Relaxed structures from a DFT study of SiClN(CH3)2 adsorbed on Si-terminated Mo3Si(110)

They can include metastable forms and reference structures, such as a clean host or a free molecule. Learned potentials proposed many of the starting structures, and made any amorphous part.

A slab (C2ClH6Mo48NSi25), relaxed in rev-vdW-DF2 with the first 32 atoms held:
83
Lattice="11.9807 0 0 -3.9936 11.2955 0 0 0 22.5" pbc="T T F"
Si 5.99 0 6
Si 9.984 1.412 6
Si 1.997 2.824 6
Si 5.99 4.236 6
Si -1.997 5.648 6
Si 1.997 7.06 6
Si 5.99 8.472 6
Si -1.997 9.884 6
Mo 0.499 0.706 6.865
Mo 3.494 0.706 6.865
Mo -0.499 3.53 6.865
Mo 8.486 3.53 6.865
Mo 4.493 6.354 6.865
Mo 7.488 6.354 6.865
Mo 0.499 9.178 6.865
Mo 3.494 9.178 6.865
Mo 7.987 0.706 7.729
Mo 5.99 2.118 7.729
Mo 3.994 3.53 7.729
Mo 1.997 4.942 7.729
Mo 0 6.354 7.729
Mo -1.997 7.766 7.729
Mo 7.987 9.178 7.729
Mo 5.99 10.589 7.729
Mo 1.498 2.118 8.594
Mo 10.483 2.118 8.594
Mo 6.489 4.942 8.594
Mo 9.485 4.942 8.594
Mo 2.496 7.766 8.594
Mo 5.491 7.766 8.594
Mo -1.498 10.589 8.594
Mo 1.498 10.589 8.594
Si 0.001 0.009 9.441
Si 3.988 1.396 9.441
Si 8.002 2.827 9.437
Si -0.002 4.226 9.429
Si 4 5.657 9.426
Si 7.976 7.056 9.437
Si 0.006 8.491 9.442
Si 3.998 9.88 9.431
Mo 6.565 0.77 10.317
Mo 5.433 3.437 10.317
Mo 2.557 3.612 10.318
Mo 1.437 6.27 10.316
Mo -1.435 6.444 10.312
Mo -2.579 9.117 10.325
Mo 6.545 9.28 10.327
Mo 9.448 0.608 10.358
Mo 0.012 2.122 11.15
Mo 9.996 3.566 11.132
Mo 5.98 6.34 11.14
Mo 3.986 7.762 11.147
Mo 1.996 0.708 11.171
Mo 7.985 4.947 11.151
Mo 1.998 9.18 11.167
Mo 0.005 10.595 11.161
Mo 4.454 2.048 12.115
Mo 7.52 2.212 12.069
Mo 0.456 4.881 12.104
Mo 3.542 5.01 12.099
Mo 8.422 7.685 12.089
Mo -0.458 7.825 12.109
Mo 4.424 10.425 12.213
Mo 7.573 10.693 12.25
Si 6.041 0.067 12.707
Si 9.95 1.497 12.677
Si 2.049 2.892 12.688
Si 5.939 4.177 12.688
Si -1.953 5.72 12.684
Si 1.951 6.996 12.686
Si 6.033 8.487 12.651
Si -2.025 9.805 12.69
Si 5.524 11.143 14.3
H -0.02 1.459 14.632
N 7.286 10.732 14.603
H 6.881 8.691 15.085
H 1.173 0.246 15.174
C 0.109 0.53 15.201
H 8.558 9.214 15.38
C 7.503 9.526 15.437
Cl 8.786 0.438 16.183
H -0.195 0.701 16.247
H 7.243 9.748 16.486

A slab (C2ClH6Mo48NSi25), relaxed in rev-vdW-DF2 with the first 32 atoms held:
83
Lattice="11.9807 0 0 -3.9936 11.2955 0 0 0 22.5" pbc="T T F"
Si 5.99 0 6
Si 9.984 1.412 6
Si 1.997 2.824 6
Si 5.99 4.236 6
Si -1.997 5.648 6
Si 1.997 7.06 6
Si 5.99 8.472 6
Si -1.997 9.884 6
Mo 0.499 0.706 6.865
Mo 3.494 0.706 6.865
Mo -0.499 3.53 6.865
Mo 8.486 3.53 6.865
Mo 4.493 6.354 6.865
Mo 7.488 6.354 6.865
Mo 0.499 9.178 6.865
Mo 3.494 9.178 6.865
Mo 7.987 0.706 7.729
Mo 5.99 2.118 7.729
Mo 3.994 3.53 7.729
Mo 1.997 4.942 7.729
Mo 0 6.354 7.729
Mo -1.997 7.766 7.729
Mo 7.987 9.178 7.729
Mo 5.99 10.589 7.729
Mo 1.498 2.118 8.594
Mo 10.483 2.118 8.594
Mo 6.489 4.942 8.594
Mo 9.485 4.942 8.594
Mo 2.496 7.766 8.594
Mo 5.491 7.766 8.594
Mo -1.498 10.589 8.594
Mo 1.498 10.589 8.594
Si 0.007 0.017 9.442
Si 3.992 1.405 9.437
Si 7.993 2.836 9.427
Si -0.008 4.22 9.439
Si 4.007 5.66 9.437
Si 7.979 7.051 9.433
Si 0.007 8.482 9.428
Si 3.984 9.875 9.438
Mo 9.419 0.629 10.32
Mo 6.538 0.785 10.316
Mo 5.444 3.442 10.338
Mo 2.567 3.599 10.314
Mo 1.435 6.266 10.315
Mo -1.439 6.441 10.316
Mo -2.561 9.095 10.32
Mo 6.547 9.264 10.317
Mo 1.989 9.167 11.148
Mo -0.01 10.585 11.145
Mo 1.995 0.706 11.175
Mo 0.004 2.12 11.165
Mo 9.989 3.53 11.165
Mo 7.993 4.949 11.154
Mo 5.996 6.373 11.158
Mo 3.99 7.77 11.157
Mo 7.572 2.25 12.125
Mo 0.458 4.867 12.107
Mo 3.532 5.022 12.07
Mo 8.446 7.709 12.112
Mo -0.456 7.833 12.107
Mo 4.439 10.522 12.103
Mo 7.523 10.657 12.116
Mo 4.454 2.022 12.178
Si 6.027 0.012 12.674
Si 9.937 1.352 12.711
Si 2.058 2.89 12.704
Si 5.986 4.309 12.731
Si -1.94 5.719 12.684
Si 1.946 6.996 12.682
Si 6.035 8.547 12.692
Si -2.041 9.824 12.691
Si 6.069 2.23 14.141
N 6.054 4.098 14.649
H 8.169 4.144 14.746
H 3.958 4.257 14.928
C 7.309 4.563 15.286
H 7.36 5.663 15.251
C 4.886 4.618 15.396
H 4.897 5.72 15.389
Cl 6.129 1.332 16.044
H 7.334 4.225 16.333
H 4.923 4.258 16.436

A slab (C2ClH6Mo48NSi25), relaxed in rev-vdW-DF2 with the first 32 atoms held:
83
Lattice="11.9807 0 0 -3.9936 11.2955 0 0 0 22.5" pbc="T T F"
Si 5.99 0 6
Si 9.984 1.412 6
Si 1.997 2.824 6
Si 5.99 4.236 6
Si -1.997 5.648 6
Si 1.997 7.06 6
Si 5.99 8.472 6
Si -1.997 9.884 6
Mo 0.499 0.706 6.865
Mo 3.494 0.706 6.865
Mo -0.499 3.53 6.865
Mo 8.486 3.53 6.865
Mo 4.493 6.354 6.865
Mo 7.488 6.354 6.865
Mo 0.499 9.178 6.865
Mo 3.494 9.178 6.865
Mo 7.987 0.706 7.729
Mo 5.99 2.118 7.729
Mo 3.994 3.53 7.729
Mo 1.997 4.942 7.729
Mo 0 6.354 7.729
Mo -1.997 7.766 7.729
Mo 7.987 9.178 7.729
Mo 5.99 10.589 7.729
Mo 1.498 2.118 8.594
Mo 10.483 2.118 8.594
Mo 6.489 4.942 8.594
Mo 9.485 4.942 8.594
Mo 2.496 7.766 8.594
Mo 5.491 7.766 8.594
Mo -1.498 10.589 8.594
Mo 1.498 10.589 8.594
Si 3.987 1.403 9.426
Si 8 2.834 9.44
Si -0.017 4.224 9.442
Si 4.002 5.653 9.429
Si 7.979 7.056 9.441
Si -0.001 8.483 9.437
Si 3.995 9.868 9.437
Si -3.989 11.292 9.431
Mo 9.45 0.613 10.317
Mo 6.558 0.792 10.317
Mo 5.434 3.445 10.318
Mo 2.555 3.615 10.316
Mo 1.433 6.265 10.312
Mo -1.468 6.452 10.325
Mo -2.574 9.091 10.326
Mo 6.569 9.244 10.358
Mo 1.998 0.714 11.147
Mo 3.963 7.742 11.132
Mo 0.009 10.603 11.14
Mo -0.002 2.116 11.167
Mo 9.98 3.523 11.161
Mo 7.985 4.942 11.171
Mo 5.99 6.341 11.15
Mo 1.991 9.178 11.151
Mo 4.444 2.05 12.099
Mo 7.541 2.178 12.115
Mo 0.457 4.883 12.109
Mo 3.537 5.003 12.104
Mo -0.444 7.853 12.088
Mo 4.415 10.528 12.069
Mo 8.418 7.651 12.249
Mo 7.62 10.709 12.212
Si 6.029 0.068 12.688
Si 9.938 1.341 12.707
Si 2.042 2.889 12.686
Si 5.943 4.164 12.688
Si -1.933 5.7 12.689
Si 1.943 6.994 12.684
Si 5.899 8.476 12.677
Si -1.997 9.838 12.651
Si 7.311 9.432 14.3
H 6.608 6.59 14.631
N 8.286 7.908 14.602
H -1.911 8.978 15.083
H 8.151 5.87 15.168
C 7.527 6.778 15.199
H -1.834 7.222 15.37
C -2.485 8.108 15.434
H 7.267 7.005 16.247
Cl 6.513 9.924 16.184
H -2.779 8.275 16.484

A slab (C2ClH6Mo48NSi25), relaxed in rev-vdW-DF2 with the first 32 atoms held:
83
Lattice="11.9807 0 0 -3.9936 11.2955 0 0 0 22.5" pbc="T T F"
Si 5.99 0 6
Si 9.984 1.412 6
Si 1.997 2.824 6
Si 5.99 4.236 6
Si -1.997 5.648 6
Si 1.997 7.06 6
Si 5.99 8.472 6
Si -1.997 9.884 6
Mo 0.499 0.706 6.865
Mo 3.494 0.706 6.865
Mo -0.499 3.53 6.865
Mo 8.486 3.53 6.865
Mo 4.493 6.354 6.865
Mo 7.488 6.354 6.865
Mo 0.499 9.178 6.865
Mo 3.494 9.178 6.865
Mo 7.987 0.706 7.729
Mo 5.99 2.118 7.729
Mo 3.994 3.53 7.729
Mo 1.997 4.942 7.729
Mo 0 6.354 7.729
Mo -1.997 7.766 7.729
Mo 7.987 9.178 7.729
Mo 5.99 10.589 7.729
Mo 1.498 2.118 8.594
Mo 10.483 2.118 8.594
Mo 6.489 4.942 8.594
Mo 9.485 4.942 8.594
Mo 2.496 7.766 8.594
Mo 5.491 7.766 8.594
Mo -1.498 10.589 8.594
Mo 1.498 10.589 8.594
Si 0.01 0.008 9.432
Si 3.983 1.399 9.44
Si 7.992 2.837 9.434
Si -0.01 4.227 9.439
Si 4.006 5.654 9.445
Si 7.978 7.039 9.439
Si 0.011 8.491 9.441
Si 3.995 9.886 9.445
Mo 6.545 0.792 10.318
Mo 5.428 3.445 10.315
Mo 2.536 3.616 10.335
Mo 1.461 6.294 10.273
Mo -1.426 6.434 10.313
Mo -2.556 9.09 10.306
Mo 6.554 9.245 10.314
Mo 9.443 0.643 10.372
Mo 0.011 2.114 11.122
Mo 9.972 3.535 11.125
Mo 2.002 0.703 11.153
Mo 7.976 4.94 11.163
Mo 5.981 6.349 11.166
Mo 3.997 7.773 11.167
Mo 2.009 9.187 11.166
Mo 0.006 10.59 11.165
Mo 4.429 2.059 12.11
Mo 7.532 2.174 12.098
Mo 0.388 4.821 12.089
Mo 3.506 4.97 12.105
Mo 8.44 7.699 12.111
Mo -0.442 7.821 12.092
Mo 4.438 10.505 12.1
Mo 7.532 10.623 12.081
Si 6.032 0.074 12.699
Si 5.933 4.163 12.69
Si -1.957 5.72 12.686
Si 1.941 6.968 12.666
Si 6.038 8.528 12.699
Si -2.033 9.797 12.669
Si 9.981 1.362 12.79
Si 2.005 2.829 12.81
Si -0.518 3.173 13.723
H 0.713 0.452 14.38
N 1.105 2.525 14.55
C 1.119 1.162 15.115
H 1.564 4.502 15.188
H 2.153 0.863 15.355
Cl 10.322 3.525 15.506
C 1.627 3.475 15.571
H 2.681 3.234 15.781
H 0.504 1.133 16.027
H 1.033 3.392 16.492
